Relaxed point defects in CuInSnSe4 (I-4)

Each is one defect in a periodic cell, named by the atoms that it adds and removes. Nearby atoms may have rearranged, and its site needn't be the most stable one. Unless it was free, the lattice is the bulk crystal's, which may come from another functional.

Ni in place of one Cu atom (Cu7In8NiSe32Sn8, charge +1, atomic moments summing to 1.7 μB), loosely relaxed in r2SCAN:
56
Lattice="-11.5549 0 0 0 -11.5549 0 -5.7774 -5.7774 11.3525" pbc="T T T"
In -8.666 -8.65 0.029
In -2.892 -2.909 0.052
Se -1.385 -10.293 1.377
Se -7.226 -10.288 1.461
Se -4.324 -7.058 1.457
Se -10.115 -7.039 1.472
Se -7.216 -4.511 1.47
Se -1.436 -4.534 1.477
Se -10.128 -1.353 1.477
Se -4.341 -1.266 1.462
Sn -5.781 -8.667 2.842
Sn -11.513 -8.676 2.862
Sn -11.598 -2.939 2.916
Sn -5.775 -2.887 2.851
Se -13.191 -12.967 4.208
Se -7.406 -12.98 4.195
Se -9.918 -10.151 4.213
Se -4.148 -10.118 4.199
Se -13.171 -7.237 4.195
Se -7.412 -7.206 4.182
Se -9.929 -4.358 4.24
Se -4.151 -4.352 4.193
In -5.783 -5.782 5.649
Cu -8.665 -14.434 5.677
In -11.555 -11.559 5.695
In -5.776 -11.551 5.671
Cu -8.666 -8.669 5.662
Cu -2.897 -8.666 5.679
In -11.557 -5.806 5.708
Cu -2.896 -2.889 5.664
Se -4.329 -13.165 7.132
Se -12.999 -9.937 7.146
Se -7.212 -9.924 7.137
Se -4.367 -7.41 7.127
Se -13.036 -4.175 7.141
Se -7.195 -4.146 7.121
Se -10.112 -13.173 7.152
Se -10.077 -7.405 7.167
Sn -14.437 -11.562 8.515
Sn -8.665 -11.545 8.505
Sn -14.482 -5.802 8.494
Sn -8.657 -5.734 8.493
Se -16.124 -15.818 9.842
Se -10.297 -15.879 9.862
Se -12.826 -13.032 9.882
Se -7.047 -13.005 9.866
Se -16.07 -10.108 9.867
Se -10.274 -10.084 9.885
Se -12.843 -7.209 9.877
Se -7.034 -7.151 9.961
Ni -17.213 -17.328 11.347
In -8.686 -14.427 11.314
Cu -11.554 -11.563 11.335
Cu -5.781 -11.565 11.339
In -14.411 -8.715 11.319
Cu -11.56 -5.773 11.345

Ni in place of one Cu atom (Cu7In8NiSe32Sn8, charge +3), relaxed in r2SCAN:
56
Lattice="-11.5549 0 0 0 -11.5549 0 -5.7774 -5.7774 11.3525" pbc="T T T"
In -8.672 -8.665 0.021
In -2.885 -2.912 0.053
Se -1.356 -10.315 1.347
Se -10.19 -1.307 1.406
Se -7.226 -10.299 1.458
Se -10.121 -7.037 1.463
Se -4.331 -7.044 1.459
Se -7.206 -4.523 1.474
Se -1.432 -4.541 1.482
Se -4.337 -1.258 1.462
Sn -5.786 -8.664 2.841
Sn -11.518 -8.677 2.862
Sn -11.574 -2.924 2.906
Sn -5.767 -2.888 2.858
Se -13.197 -12.958 4.204
Se -7.416 -12.972 4.189
Se -9.9 -10.161 4.208
Se -4.138 -10.107 4.207
Se -13.178 -7.229 4.202
Se -7.434 -7.192 4.166
Se -9.918 -4.367 4.244
Se -4.136 -4.357 4.203
Cu -8.671 -8.659 5.648
Cu -8.663 -14.433 5.665
In -11.553 -11.559 5.702
In -5.777 -11.552 5.673
Cu -2.892 -8.657 5.684
In -11.553 -5.812 5.714
In -5.787 -5.789 5.653
Cu -2.886 -2.885 5.66
Se -10.105 -13.187 7.147
Se -4.323 -13.174 7.128
Se -7.231 -9.919 7.131
Se -4.371 -7.423 7.133
Se -13.036 -4.175 7.141
Se -7.201 -4.146 7.121
Se -12.992 -9.923 7.153
Se -10.076 -7.416 7.169
Sn -14.432 -11.556 8.521
Sn -8.669 -11.549 8.518
Sn -14.491 -5.795 8.521
Sn -8.638 -5.751 8.52
Se -10.294 -15.874 9.868
Se -16.175 -15.836 9.875
Se -12.807 -13.042 9.877
Se -7.029 -13.013 9.86
Se -16.079 -10.104 9.871
Se -10.295 -10.071 9.878
Se -12.837 -7.219 9.892
Se -6.969 -7.168 9.98
Cu -11.559 -17.325 11.341
In -8.675 -14.427 11.33
Cu -11.554 -11.56 11.323
Cu -5.79 -11.561 11.331
In -14.422 -8.712 11.344
Ni -17.253 -5.763 11.324

Ni in place of one Cu atom (Cu7In8NiSe32Sn8, atomic moments summing to 0.9 μB), relaxed in r2SCAN:
56
Lattice="-11.5549 0 0 0 -11.5549 0 -5.7774 -5.7774 11.3525" pbc="T T T"
In -8.708 -8.683 0.008
In -8.676 -2.898 0.014
In -2.864 -2.903 0.006
Se -7.229 -10.295 1.446
Se -1.341 -10.271 1.368
Se -4.322 -1.271 1.435
Se -4.333 -7.066 1.453
Se -10.101 -7.035 1.475
Se -7.214 -4.51 1.459
Se -1.439 -4.517 1.475
Se -10.124 -1.257 1.45
Sn -5.788 -8.678 2.827
Sn -5.761 -2.892 2.821
Sn -11.542 -8.657 2.854
Sn -11.548 -2.895 2.85
Se -13.177 -12.988 4.201
Se -7.391 -12.996 4.183
Se -9.933 -10.132 4.208
Se -4.158 -10.131 4.186
Se -13.184 -7.21 4.207
Se -7.407 -7.214 4.184
Se -9.946 -4.359 4.228
Se -4.151 -4.351 4.192
In -11.556 -11.562 5.68
In -5.776 -11.566 5.666
Cu -8.672 -8.669 5.665
Cu -2.899 -8.681 5.666
In -11.575 -5.782 5.71
In -5.782 -5.783 5.651
Cu -8.671 -2.887 5.663
Cu -2.893 -2.895 5.667
Se -10.11 -13.176 7.142
Se -4.332 -13.172 7.137
Se -13 -9.942 7.135
Se -7.218 -9.947 7.121
Se -10.107 -7.401 7.14
Se -4.352 -7.404 7.12
Se -7.21 -4.159 7.114
Se -13.034 -4.165 7.163
Sn -14.439 -11.562 8.517
Sn -8.665 -11.553 8.509
Sn -14.491 -5.788 8.52
Sn -8.635 -5.792 8.5
Se -16.141 -15.899 9.899
Se -10.261 -15.898 9.87
Se -12.845 -13.034 9.891
Se -7.048 -13.004 9.874
Se -16.063 -10.106 9.874
Se -10.279 -10.096 9.88
Se -7.003 -7.27 9.856
Se -12.858 -7.23 9.877
In -8.66 -14.448 11.342
Cu -11.558 -11.569 11.333
Ni -5.793 -5.854 11.3
Cu -11.564 -5.787 11.33
Cu -5.777 -11.561 11.351

Ni in place of one Cu atom (Cu7In8NiSe32Sn8, charge +2, atomic moments summing to 2.5 μB), loosely relaxed in r2SCAN:
56
Lattice="-11.5549 0 0 0 -11.5549 0 -5.7774 -5.7774 11.3525" pbc="T T T"
In -8.622 -8.638 0.063
In -2.916 -2.936 0.052
Se -10.198 -1.241 1.372
Se -7.201 -10.296 1.481
Se -1.417 -10.304 1.451
Se -4.325 -7.053 1.458
Se -10.13 -7.042 1.469
Se -7.231 -4.493 1.461
Se -1.437 -4.532 1.482
Se -4.334 -1.264 1.462
Sn -5.774 -2.887 2.85
Sn -11.516 -8.67 2.89
Sn -5.764 -8.667 2.855
Sn -11.589 -2.884 2.86
Se -13.194 -12.958 4.204
Se -7.405 -12.978 4.192
Se -9.908 -10.157 4.219
Se -4.139 -10.12 4.223
Se -13.17 -7.215 4.213
Se -7.41 -7.205 4.179
Se -4.144 -4.358 4.187
Se -9.926 -4.316 4.2
Cu -8.66 -14.432 5.676
In -11.553 -11.561 5.704
In -5.775 -11.565 5.683
Cu -14.446 -8.657 5.687
Cu -8.661 -8.666 5.662
In -11.533 -5.776 5.684
In -5.783 -5.776 5.652
Cu -2.899 -2.889 5.65
Se -4.327 -13.188 7.141
Se -7.223 -9.937 7.137
Se -10.08 -7.397 7.147
Se -4.361 -7.406 7.134
Se -13.024 -4.167 7.126
Se -7.192 -4.142 7.13
Se -10.109 -13.185 7.151
Se -12.997 -9.937 7.155
Sn -14.439 -11.565 8.519
Sn -8.667 -11.558 8.517
Sn -14.429 -5.82 8.491
Sn -8.649 -5.748 8.495
Se -16.03 -15.91 9.946
Se -10.288 -15.884 9.862
Se -12.81 -13.029 9.878
Se -7.039 -13.015 9.878
Se -16.073 -10.106 9.867
Se -10.296 -10.088 9.868
Se -7.046 -7.263 9.906
Se -12.804 -7.235 9.877
In -8.684 -14.437 11.328
Cu -11.56 -11.555 11.34
Cu -5.786 -11.557 11.338
In -14.437 -8.677 11.319
Cu -11.554 -5.775 11.347
Ni -5.842 -5.758 11.287

Ni in place of one Cu atom (Cu15In16NiSe64Sn16, charge -1), relaxed in r2SCAN:
112
Lattice="0 -11.5549 -11.3525 -11.5549 0 -11.3525 11.5549 0 -11.3525" pbc="T T T"
Se 1.613 -10.114 -29.854
In 0 -11.552 -28.395
Se -1.446 -9.94 -26.919
Se 4.334 -9.937 -26.917
Se 1.45 -7.383 -26.916
Sn -2.892 -11.553 -25.544
Sn 2.888 -5.767 -25.53
Se -4.506 -10.103 -24.165
Se 1.278 -10.1 -24.17
Se 7.06 -10.1 -24.188
Se -1.27 -7.232 -24.182
Se 4.512 -7.238 -24.18
Se 1.273 -4.315 -24.164
Cu 5.788 -11.549 -22.711
In -2.889 -8.656 -22.7
In 2.898 -8.665 -22.695
In 8.686 -8.709 -22.682
Cu -0.009 -5.769 -22.704
In -2.845 -2.87 -22.718
Se 10.161 -10.367 -21.301
Se 1.392 -1.187 -21.296
Se -7.234 -10.283 -21.249
Se -1.444 -10.277 -21.243
Se 4.339 -10.283 -21.238
Se 7.225 -7.055 -21.247
Se -4.331 -7.045 -21.235
Se 1.441 -7.048 -21.245
Se -1.447 -4.497 -21.227
Se 4.329 -4.499 -21.247
Sn -5.791 -8.667 -19.877
Sn 0.002 -8.664 -19.861
Sn 5.784 -8.659 -19.865
Sn 11.508 -8.676 -19.875
Sn -5.764 -2.888 -19.877
Sn 0.045 -2.878 -19.875
Sn 5.771 -2.894 -19.864
Se -4.171 -10.117 -18.503
Se 1.617 -10.122 -18.497
Se 7.415 -10.121 -18.519
Se -7.396 -7.207 -18.496
Se -1.616 -7.211 -18.494
Se 4.16 -7.2 -18.508
Se 9.919 -7.178 -18.468
Se -4.156 -4.35 -18.501
Se 1.638 -4.378 -18.475
Se 7.397 -4.359 -18.514
Se -1.61 -1.443 -18.497
Se 4.141 -1.435 -18.515
In 0.001 -11.552 -17.004
In 5.788 -11.546 -17.034
Cu -8.67 -8.667 -17.032
Cu -2.892 -8.671 -17.03
Cu 2.892 -8.658 -17.037
Cu 8.657 -8.663 -17.025
In -5.777 -5.775 -17.022
In 0.006 -5.786 -17.011
In 5.777 -5.775 -17.024
In 11.549 -5.764 -17.01
Cu -2.888 -2.892 -17.032
Cu 2.894 -2.895 -17.026
Cu 8.659 -2.901 -17.037
In 5.765 -0.004 -17.036
Se -1.452 -9.942 -15.561
Se 4.365 -9.917 -15.59
Se -4.337 -7.397 -15.564
Se 7.212 -7.392 -15.556
Se -7.218 -4.158 -15.562
Se -1.449 -4.169 -15.561
Se 4.342 -4.16 -15.554
Se -4.335 -1.616 -15.567
Se 1.444 -1.613 -15.571
Se 7.188 -1.636 -15.594
Se 1.442 -7.414 -15.548
Se 10.111 -4.139 -15.544
Sn 2.879 -11.51 -14.182
Sn -2.888 -5.787 -14.179
Sn 2.892 -5.785 -14.189
Sn 8.661 -5.769 -14.189
Sn 2.89 -0.001 -14.193
Sn 8.675 -0.044 -14.183
Se 1.192 -10.151 -12.766
Se -1.27 -7.243 -12.818
Se 4.5 -7.24 -12.818
Se -4.508 -4.32 -12.823
Se 1.272 -4.324 -12.825
Se 7.055 -4.319 -12.813
Se -7.061 -1.456 -12.837
Se -1.276 -1.457 -12.823
Se 4.507 -1.454 -12.819
Se 10.365 -1.405 -12.77
In 2.843 -8.683 -11.364
Cu -5.779 -5.779 -11.355
Cu 0.007 -5.791 -11.353
Cu 5.775 -5.78 -11.355
Cu -5.791 -0.01 -11.357
Cu -0.002 -0.002 -11.355
Ni 11.551 -0.001 -11.354
In -2.897 -2.886 -11.343
In 2.889 -2.895 -11.348
In -8.686 -2.843 -11.326
Se 1.446 -7.057 -9.872
Se -1.441 -4.505 -9.896
Se 4.331 -4.509 -9.885
Se -4.338 -1.27 -9.881
Se 1.444 -1.276 -9.887
Se 7.233 -1.271 -9.896
Sn -0.003 -2.89 -8.508
Se 1.618 -4.345 -7.146
Se -1.614 -1.435 -7.138
Se 4.174 -1.441 -7.147
Cu 2.89 -2.888 -5.678
Se 1.452 -1.612 -4.212

As in place of one Se atom (AsCu8In8Se31Sn8, charge -1), relaxed in r2SCAN:
56
Lattice="-11.5549 0 0 0 -11.5549 0 -5.7774 -5.7774 11.3525" pbc="T T T"
Cu -11.552 -11.543 0.014
In -8.677 -8.678 0.012
In -8.654 -2.912 0.017
Cu -5.748 -0.032 0.029
Se -4.362 -7.033 1.407
Se -1.448 -4.485 1.44
Se -7.214 -10.285 1.465
Se -1.446 -10.26 1.469
Se -10.124 -7.054 1.458
Se -7.225 -4.517 1.5
Se -10.096 -1.274 1.461
Se -4.289 -1.28 1.501
Sn -5.747 -8.67 2.834
Sn -11.555 -2.906 2.822
Sn -5.756 -2.888 2.843
Sn -11.553 -8.665 2.86
Se -13.16 -12.994 4.197
Se -7.387 -12.997 4.201
Se -9.938 -10.123 4.223
Se -4.149 -10.135 4.216
Se -13.173 -7.2 4.215
Se -7.383 -7.216 4.196
Se -9.927 -4.353 4.198
Se -4.153 -4.362 4.219
In -11.527 -11.604 5.695
In -5.789 -11.557 5.687
Cu -8.644 -8.673 5.685
Cu -2.888 -8.666 5.675
In -11.528 -5.776 5.688
In -5.769 -5.801 5.691
Cu -14.426 -2.901 5.673
Cu -8.653 -2.904 5.667
Se -10.068 -13.179 7.142
Se -4.328 -13.18 7.133
Se -13.01 -9.975 7.116
Se -7.211 -9.966 7.144
Se -10.086 -7.393 7.147
Se -12.987 -4.168 7.15
Se -7.219 -4.182 7.135
Se -4.316 -7.403 7.163
Sn -14.445 -11.575 8.525
Sn -14.426 -5.785 8.542
Sn -8.773 -11.46 8.612
Sn -8.637 -5.796 8.553
Se -7.051 -13.011 9.829
As -10.489 -9.987 9.795
Se -16.069 -15.874 9.874
Se -10.273 -15.89 9.897
Se -12.84 -13.022 9.905
Se -16.059 -10.104 9.884
Se -12.803 -7.258 9.896
Se -7.044 -7.237 9.931
In -8.643 -14.41 11.328
Cu -5.81 -11.571 11.332
Cu -11.533 -11.481 11.297
In -8.778 -8.754 11.261

As in place of one Se atom (AsCu8In8Se31Sn8, charge +1), relaxed in r2SCAN:
56
Lattice="-11.5549 0 0 0 -11.5549 0 -5.7774 -5.7774 11.3525" pbc="T T T"
Cu -5.746 -11.551 0.05
In -8.646 -8.641 0.007
In -8.698 -2.89 0.012
Cu -11.471 -11.504 0.14
Cu -6.14 -6.11 0.278
Se -10.122 -7.008 1.421
Se -1.535 -4.515 1.365
Se -7.241 -10.287 1.463
Se -1.439 -10.22 1.488
Se -4.353 -7.054 1.516
Se -7.254 -4.469 1.507
Se -4.289 -1.265 1.485
Se -10.107 -1.344 1.569
Sn -11.511 -8.639 2.848
Sn -11.623 -2.998 2.848
Sn -5.707 -2.904 2.843
Sn -5.811 -8.702 2.874
Se -13.202 -13.03 4.183
Se -7.376 -13.038 4.179
Se -4.15 -10.156 4.165
Se -9.92 -10.13 4.206
Se -13.162 -7.229 4.239
Se -7.425 -7.176 4.186
Se -4.121 -4.392 4.212
Se -9.986 -4.425 4.313
In -5.72 -11.657 5.639
In -11.566 -11.603 5.622
Cu -8.515 -8.76 5.622
Cu -2.966 -8.667 5.64
In -5.76 -5.797 5.674
Cu -14.413 -2.936 5.697
Cu -8.675 -2.893 5.661
In -11.595 -5.891 5.807
Se -13.057 -9.981 7.046
Se -10.075 -13.119 7.116
Se -7.05 -9.967 7.078
Se -7.232 -4.173 7.11
Se -4.316 -13.247 7.164
Se -4.345 -7.406 7.161
Se -12.984 -4.199 7.196
Se -9.865 -7.64 7.359
Sn -8.758 -11.327 8.428
Sn -14.447 -11.572 8.496
Sn -14.5 -5.767 8.558
Sn -8.471 -5.768 8.671
As -10.436 -9.36 9.227
Se -12.774 -13.05 9.814
Se -7.195 -12.871 9.829
Se -10.236 -15.923 9.893
Se -16.087 -15.842 9.931
Se -16.048 -10.111 9.867
Se -12.856 -7.188 9.933
Se -6.868 -7.209 10.001
In -8.726 -8.627 11.204
Cu -5.82 -11.559 11.31
In -8.665 -14.393 11.35

As in place of one Se atom (AsCu8In8Se31Sn8, atomic moments summing to 0.7 μB), relaxed in r2SCAN:
56
Lattice="-11.5549 0 0 0 -11.5549 0 -5.7774 -5.7774 11.3525" pbc="T T T"
Cu -11.556 -11.547 0.007
In -8.66 -8.67 0.012
In -8.676 -2.882 0
Cu -5.747 -0.022 0.02
Se -10.111 -7.045 1.444
Se -4.321 -7.043 1.434
Se -7.204 -10.278 1.46
Se -1.439 -10.264 1.472
Se -7.196 -4.459 1.48
Se -1.45 -4.512 1.451
Se -10.11 -1.284 1.472
Se -4.283 -1.253 1.499
Sn -5.773 -8.659 2.842
Sn -11.563 -2.916 2.833
Sn -11.539 -8.662 2.851
Sn -5.721 -2.858 2.872
Se -13.169 -12.998 4.195
Se -7.388 -12.996 4.207
Se -9.92 -10.121 4.205
Se -4.168 -10.117 4.214
Se -13.162 -7.205 4.213
Se -7.397 -7.197 4.193
Se -9.929 -4.36 4.209
Se -4.143 -4.367 4.225
In -11.526 -11.592 5.665
In -5.798 -11.55 5.703
Cu -8.636 -8.67 5.672
Cu -2.895 -8.66 5.668
In -11.532 -5.797 5.701
In -5.771 -5.795 5.695
Cu -14.428 -2.897 5.677
Cu -8.652 -2.907 5.67
Se -10.091 -13.186 7.124
Se -4.318 -13.168 7.136
Se -12.991 -9.957 7.098
Se -12.988 -4.177 7.144
Se -7.217 -4.179 7.143
Se -7.226 -9.948 7.161
Se -10.074 -7.417 7.166
Se -4.329 -7.412 7.16
Sn -14.436 -11.546 8.5
Sn -14.441 -5.784 8.524
Sn -8.768 -11.491 8.565
Sn -8.627 -5.8 8.555
Se -12.814 -13.042 9.837
Se -7.072 -12.991 9.836
Se -16.063 -15.872 9.884
Se -10.269 -15.893 9.884
Se -16.054 -10.108 9.878
As -10.506 -10.032 9.851
Se -7.044 -7.257 9.936
Se -12.816 -7.236 9.896
In -8.636 -14.435 11.326
Cu -11.625 -11.577 11.348
Cu -5.806 -11.57 11.33
In -8.759 -8.743 11.309

One interstitial H atom (Cu8HIn8Se32Sn8, charge +1), loosely relaxed in r2SCAN:
57
Lattice="-11.5549 0 0 0 -11.5549 0 -5.7774 -5.7774 11.3525" pbc="T T T"
In -8.693 -8.674 0.006
In -2.92 -8.685 0.014
Cu -11.549 -5.755 0
In -8.701 -2.871 0.002
Cu -5.947 -5.89 0.09
In -2.771 -2.71 0.128
Se -7.243 -10.272 1.478
Se -1.454 -10.283 1.46
Se -10.119 -7.035 1.455
Se -4.341 -7.046 1.477
Se -7.281 -4.487 1.489
Se -1.442 -4.486 1.472
Se -10.127 -1.258 1.471
Se -4.392 -1.219 1.47
Sn -11.569 -8.654 2.828
Sn -5.793 -2.894 2.848
Sn -5.801 -8.657 2.851
Sn -11.536 -2.887 2.87
Se -13.192 -12.986 4.189
Se -7.411 -12.974 4.19
Se -9.946 -10.114 4.185
Se -4.15 -10.099 4.194
Se -13.195 -7.2 4.188
Se -7.416 -7.188 4.2
Se -9.938 -4.371 4.22
Se -4.16 -4.34 4.198
In -5.754 -11.556 5.636
In -11.58 -11.532 5.64
Cu -14.443 -8.652 5.679
Cu -8.68 -8.664 5.652
In -11.586 -5.789 5.683
In -5.779 -5.77 5.674
Cu -8.676 -2.891 5.659
Cu -2.898 -2.887 5.672
Se -10.156 -13.189 7.106
Se -4.342 -13.161 7.132
Se -7.219 -9.926 7.101
Se -10.108 -7.396 7.146
Se -4.344 -7.391 7.137
Se -13.007 -4.155 7.135
Se -7.221 -4.144 7.13
Se -12.988 -9.93 7.15
Sn -8.561 -11.672 8.374
Sn -14.461 -11.547 8.515
Sn -14.458 -5.771 8.507
Sn -8.678 -5.746 8.501
H -10.789 -9.382 9.093
Se -7.028 -7.216 9.834
Se -16.079 -15.87 9.867
Se -10.311 -15.852 9.855
Se -12.851 -13.042 9.854
Se -7.047 -13.018 9.917
Se -16.083 -10.079 9.862
Se -12.848 -7.217 9.895
Se -10.118 -10.29 10.097
Cu -11.59 -17.287 11.332
Cu -5.783 -5.775 11.341

One interstitial H atom (Cu8HIn8Se32Sn8, charge -1), loosely relaxed in r2SCAN:
57
Lattice="-11.5549 0 0 0 -11.5549 0 -5.7774 -5.7774 11.3525" pbc="T T T"
Cu -11.43 -11.537 0.03
In -8.706 -8.759 0.033
In -2.831 -8.641 0.037
Cu -5.714 -5.752 0.013
Cu -0.049 -5.82 0.029
In -2.937 -2.926 0.024
In -8.617 -2.815 0.036
Cu -5.892 -0.028 0.041
Se -7.507 -10.533 1.515
Se -1.394 -10.285 1.48
Se -10.123 -7.081 1.478
Se -4.158 -6.912 1.484
H -2.883 -5.78 1.456
Se -1.604 -4.642 1.487
Se -7.189 -4.49 1.473
Se -4.367 -1.283 1.476
Se -9.811 -1.032 1.504
Sn -5.873 -8.725 2.672
Sn -11.494 -2.79 2.676
Sn -11.541 -8.679 2.905
Sn -5.782 -2.887 2.899
Se -13.155 -12.976 4.215
Se -4.209 -10.108 4.191
Se -7.428 -7.228 4.216
Se -9.934 -4.296 4.2
Se -7.377 -13 4.302
Se -9.961 -10.11 4.332
Se -13.155 -7.222 4.266
Se -4.183 -4.335 4.288
Cu -8.673 -14.473 5.738
Cu -14.417 -14.405 5.699
In -11.615 -11.582 5.736
In -5.728 -11.524 5.71
Cu -2.916 -8.708 5.69
Cu -8.655 -8.63 5.743
In -5.838 -5.83 5.687
In -11.502 -5.724 5.668
Se -12.986 -4.154 7.149
Se -10.118 -13.177 7.185
Se -4.312 -13.15 7.197
Se -13.029 -9.942 7.203
Se -7.212 -9.937 7.18
Se -10.116 -7.354 7.196
Se -4.342 -7.406 7.151
Se -7.22 -4.183 7.201
Sn -8.658 -11.563 8.532
Sn -14.438 -5.784 8.497
Sn -14.449 -11.551 8.618
Sn -8.672 -5.77 8.605
Se -16.088 -15.849 9.789
Se -7.013 -13.045 9.844
Se -10.307 -10.069 9.821
Se -12.791 -7.264 9.805
Se -10.293 -15.875 10.007
Se -12.834 -13.023 9.994
Se -16.064 -10.081 9.999
Se -7.047 -7.224 9.998

One interstitial H atom (Cu8HIn8Se32Sn8, atomic moments summing to 0.7 μB), loosely relaxed in r2SCAN:
57
Lattice="-11.5549 0 0 0 -11.5549 0 -5.7774 -5.7774 11.3525" pbc="T T T"
In -8.723 -8.679 0.004
Cu -5.975 -5.85 0.124
In -2.827 -2.727 0.149
Se -7.252 -10.273 1.466
Se -1.452 -10.268 1.475
Se -10.129 -7.046 1.478
Se -4.344 -7.045 1.457
Se -7.312 -4.461 1.533
Se -1.441 -4.49 1.463
Se -10.123 -1.253 1.457
Se -4.407 -1.206 1.515
Sn -5.79 -8.663 2.824
Sn -11.531 -2.895 2.845
Sn -11.559 -8.67 2.87
Sn -5.805 -2.884 2.89
Se -13.203 -12.987 4.129
Se -4.114 -10.111 4.123
Se -7.419 -7.172 4.131
Se -7.411 -12.965 4.247
Se -13.182 -7.199 4.225
Se -9.916 -4.4 4.153
Se -4.169 -4.346 4.231
Se -9.945 -10.123 4.256
In -5.72 -11.506 5.635
In -11.583 -11.619 5.662
Cu -8.585 -8.671 5.658
Cu -2.922 -8.664 5.672
In -11.546 -5.768 5.68
In -5.799 -5.815 5.672
Cu -14.399 -2.895 5.664
Cu -8.723 -2.905 5.655
Se -10.293 -13.353 7.101
Se -4.314 -13.157 7.102
Se -13 -9.957 7.122
Se -7.027 -9.812 7.094
Se -4.408 -7.457 7.146
Se -10.068 -7.4 7.12
Se -7.236 -4.165 7.111
Se -12.925 -4.115 7.142
Sn -8.606 -11.631 8.255
Sn -14.469 -5.764 8.439
Sn -14.463 -11.549 8.514
Sn -8.677 -5.753 8.511
H -10.838 -9.293 9.207
Se -16.088 -15.866 9.853
Se -10.292 -15.866 9.889
Se -12.866 -13.023 9.892
Se -7.052 -13.005 9.874
Se -16.073 -10.09 9.884
Se -12.849 -7.213 9.864
Se -7.054 -7.213 9.881
Se -10.154 -10.25 10.16
Cu -11.598 -17.311 11.336
Cu -5.786 -17.301 11.345
In -8.648 -14.425 11.34
Cu -5.781 -11.559 11.346
In -14.457 -8.632 11.339

One interstitial B atom (BCu8In8Se32Sn8, charge +3), relaxed in r2SCAN:
57
Lattice="-11.5549 0 0 0 -11.5549 0 -5.7774 -5.7774 11.3525" pbc="T T T"
Cu -0.032 -11.553 0.012
In -8.643 -8.632 0.006
In -8.694 -2.917 0.004
Cu -5.742 -0.002 0.006
Se -1.491 -10.289 1.476
Se -7.12 -10.198 1.459
Se -10.106 -7.008 1.478
Se -4.179 -6.896 1.536
Se -1.604 -4.649 1.54
Se -7.231 -4.537 1.482
Se -10.213 -1.354 1.464
Se -4.282 -1.258 1.461
Sn -5.749 -2.901 2.741
Sn -11.577 -8.649 2.751
B -2.893 -5.776 2.829
Sn -5.758 -8.649 2.954
Sn -11.572 -2.916 2.956
Se -13.328 -7.055 4.133
Se -4.012 -4.498 4.132
Se -7.311 -13.095 4.223
Se -13.226 -12.97 4.187
Se -4.11 -10.146 4.197
Se -10.025 -10.014 4.235
Se -7.41 -7.148 4.195
Se -9.919 -4.406 4.205
Cu -14.325 -14.447 5.702
In -5.743 -11.585 5.689
In -11.592 -11.54 5.687
Cu -3.02 -8.667 5.712
Cu -8.659 -8.619 5.669
Cu -8.668 -2.942 5.668
In -5.782 -5.891 5.775
In -11.547 -5.679 5.777
Se -10.114 -13.178 7.084
Se -4.299 -13.206 7.14
Se -13.026 -9.909 7.135
Se -7.214 -9.939 7.08
Se -10.125 -7.387 7.141
Se -7.189 -4.168 7.126
Se -12.998 -4.134 7.24
Se -4.337 -7.427 7.256
Sn -8.665 -11.557 8.441
Sn -14.444 -11.552 8.536
Sn -8.66 -5.772 8.532
Sn -14.445 -5.774 8.609
Se -7.008 -13.022 9.771
Se -10.321 -10.087 9.766
Se -16.073 -15.855 9.936
Se -10.285 -15.837 9.894
Se -12.781 -12.988 9.899
Se -16.111 -10.111 9.894
Se -7.042 -7.262 9.9
Se -12.821 -7.245 9.94
In -8.555 -14.448 11.262
Cu -5.791 -11.672 11.318
Cu -11.551 -11.429 11.316
In -8.774 -8.661 11.256

One interstitial B atom (BCu8In8Se32Sn8, charge +1), loosely relaxed in r2SCAN:
57
Lattice="-11.5549 0 0 0 -11.5549 0 -5.7774 -5.7774 11.3525" pbc="T T T"
Cu -11.414 -11.534 0.008
In -2.789 -8.62 0.011
Cu -0.056 -5.885 0.024
Cu -5.722 -5.675 0.006
In -2.985 -2.936 0.002
Cu -5.904 -0.031 0.004
Se -4.356 -1.258 1.444
Se -7.568 -10.596 1.474
Se -1.409 -10.294 1.45
Se -10.1 -7.056 1.463
Se -7.221 -4.5 1.457
Se -9.751 -0.971 1.479
Se -4.139 -6.869 1.588
Se -1.634 -4.678 1.592
Sn -5.914 -8.79 2.635
Sn -11.429 -2.758 2.642
Sn -11.587 -8.635 2.791
B -2.893 -5.771 2.835
Sn -5.741 -2.918 2.785
Se -13.152 -12.972 4.133
Se -4.192 -10.124 4.128
Se -7.436 -7.223 4.143
Se -9.909 -4.325 4.147
Se -13.314 -7.048 4.166
Se -4.025 -4.507 4.169
Se -7.258 -13.138 4.329
Se -10.078 -9.975 4.339
Cu -14.288 -14.421 5.648
In -11.654 -11.582 5.702
In -5.685 -11.527 5.69
Cu -3.033 -8.7 5.666
Cu -8.648 -8.582 5.712
In -5.874 -5.976 5.72
In -11.467 -5.597 5.713
Cu -8.683 -2.968 5.724
Se -10.116 -13.175 7.114
Se -4.262 -13.172 7.14
Se -7.216 -9.936 7.105
Se -13.054 -9.92 7.154
Se -4.353 -7.445 7.21
Se -10.13 -7.339 7.167
Se -7.199 -4.223 7.166
Se -12.986 -4.126 7.202
Sn -8.658 -11.561 8.463
Sn -14.446 -5.784 8.523
Sn -14.456 -11.539 8.601
Sn -8.673 -5.772 8.624
Se -16.112 -15.828 9.761
Se -7.013 -13.037 9.794
Se -10.305 -10.076 9.778
Se -12.772 -7.282 9.765
Se -10.3 -15.832 10.02
Se -12.812 -13.005 9.984
Se -16.099 -10.085 10.005
Se -7.041 -7.257 10.021
In -14.477 -14.541 11.342
In -14.405 -8.573 11.347
